Relaxed crystal structures

AgCuSiS3 (Cc), relaxed in HSE06:
{"group": "Cc", "cell": {"a": 6.512, "b": 11.814, "c": 6.26, "beta": 103.35}, "sites": [["Si", "4a", 0, 0.0827, 0], ["Ag", "4a", -0.0181, 0.4087, 0.0082], ["Cu", "4a", -0.0269, 0.7547, -0.0394], ["S", "4a", 0.3261, 0.0969, 0.0842], ["S", "4a", 0.39, 0.4268, 0.1361], ["S", "4a", 0.3356, 0.7193, 0.0938]]}

AgCuSiS3 (Cc), relaxed in HSE06:
{"group": "Cc", "cell": {"a": 6.58, "b": 11.653, "c": 6.513, "beta": 109.92}, "sites": [["Si", "4a", 0, 0.0787, 0], ["Cu", "4a", -0.0274, 0.4072, -0.03], ["Ag", "4a", -0.0354, 0.7509, -0.0177], ["S", "4a", 0.3362, 0.0663, 0.0968], ["S", "4a", 0.3573, 0.438, 0.136], ["S", "4a", 0.3783, 0.7322, 0.0716]]}

AgCuMgSiS4 (I-4), relaxed in HSE06:
{"group": "I-4", "cell": {"a": 5.418, "c": 11.104}, "sites": [["Cu", "2a", 0, 0, 0], ["Si", "2b", 0, 0, 0.5], ["Ag", "2c", 0, 0.5, 0.25], ["Mg", "2d", 0, 0.5, 0.75], ["S", "8g", 0.2764, 0.2615, 0.1081]]}

AgAlSiS4 (I-4), relaxed in HSE06:
{"group": "I-4", "cell": {"a": 5.612, "c": 9.634}, "sites": [["Ag", "2a", 0, 0, 0], ["Si", "2b", 0, 0, 0.5], ["Al", "2c", 0, 0.5, 0.25], ["S", "8g", 0.2769, 0.2891, 0.1309]]}

AgCuMgSiS4 (Pc), relaxed in HSE06:
{"group": "Pn", "cell": {"a": 7.844, "b": 6.551, "c": 6.347, "beta": 89.91}, "sites": [["Si", "2a", 0.5, 0.8173, 0], ["Ag", "2a", 0.0032, 0.8499, 0.0048], ["Cu", "2a", 0.2517, 0.3219, 0.0069], ["Mg", "2a", 0.746, 0.3248, 0.0018], ["S", "2a", 0.5082, 0.7932, 0.3353], ["S", "2a", 0.4906, 0.1301, 0.906], ["S", "2a", 0.7229, 0.6773, 0.8726], ["S", "2a", 0.2785, 0.6622, 0.8886]]}

AgCuMgSiS4 (I-4), relaxed in HSE06:
{"group": "I-4", "cell": {"a": 5.622, "c": 10.271}, "sites": [["Ag", "2a", 0, 0, 0], ["Si", "2b", 0, 0, 0.5], ["Cu", "2c", 0, 0.5, 0.25], ["Mg", "2d", 0, 0.5, 0.75], ["S", "8g", 0.2748, 0.2914, 0.1224]]}

AgCuZnSiS4 (Pc), relaxed in HSE06:
{"group": "Pn", "cell": {"a": 7.782, "b": 6.443, "c": 6.279, "beta": 90.02}, "sites": [["Si", "2a", 0.5, 0.8156, 0], ["Ag", "2a", 0.0021, 0.8481, 0.0067], ["Cu", "2a", 0.2511, 0.3248, 0.007], ["Zn", "2a", 0.747, 0.3227, 0.0023], ["S", "2a", 0.5018, 0.7885, 0.3396], ["S", "2a", 0.4973, 0.1362, 0.9101], ["S", "2a", 0.7239, 0.6676, 0.8762], ["S", "2a", 0.2767, 0.6657, 0.8775]]}

AgCuZnSiS4 (Pc), relaxed in HSE06:
{"group": "Pc", "cell": {"a": 7.837, "b": 6.421, "c": 12.484, "beta": 90}, "sites": [["Si", "2a", 0.5, 0.6299, 0], ["Ag", "2a", 0.0017, 0.6442, -0.0022], ["Cu", "2a", 0.2476, 0.1348, 0.001], ["Zn", "2a", 0.7499, 0.1328, 0.0013], ["S", "2a", 0.5016, 0.6034, 0.171], ["S", "2a", 0.4982, 0.952, 0.9559], ["S", "2a", 0.7207, 0.478, 0.9366], ["S", "2a", 0.2798, 0.4764, 0.9368], ["Si", "2a", -0.0005, -0.0148, 0.2493], ["Ag", "2a", 0.4997, 0.9717, 0.2536], ["Cu", "2a", 0.7538, 0.4849, 0.2528], ["Zn", "2a", 0.2467, 0.4846, 0.2499], ["S", "2a", 0.0013, 0.9898, 0.4204], ["S", "2a", -0.0021, 0.6664, 0.2007], ["S", "2a", 0.2201, 0.1396, 0.1882], ["S", "2a", 0.7793, 0.1422, 0.19]]}
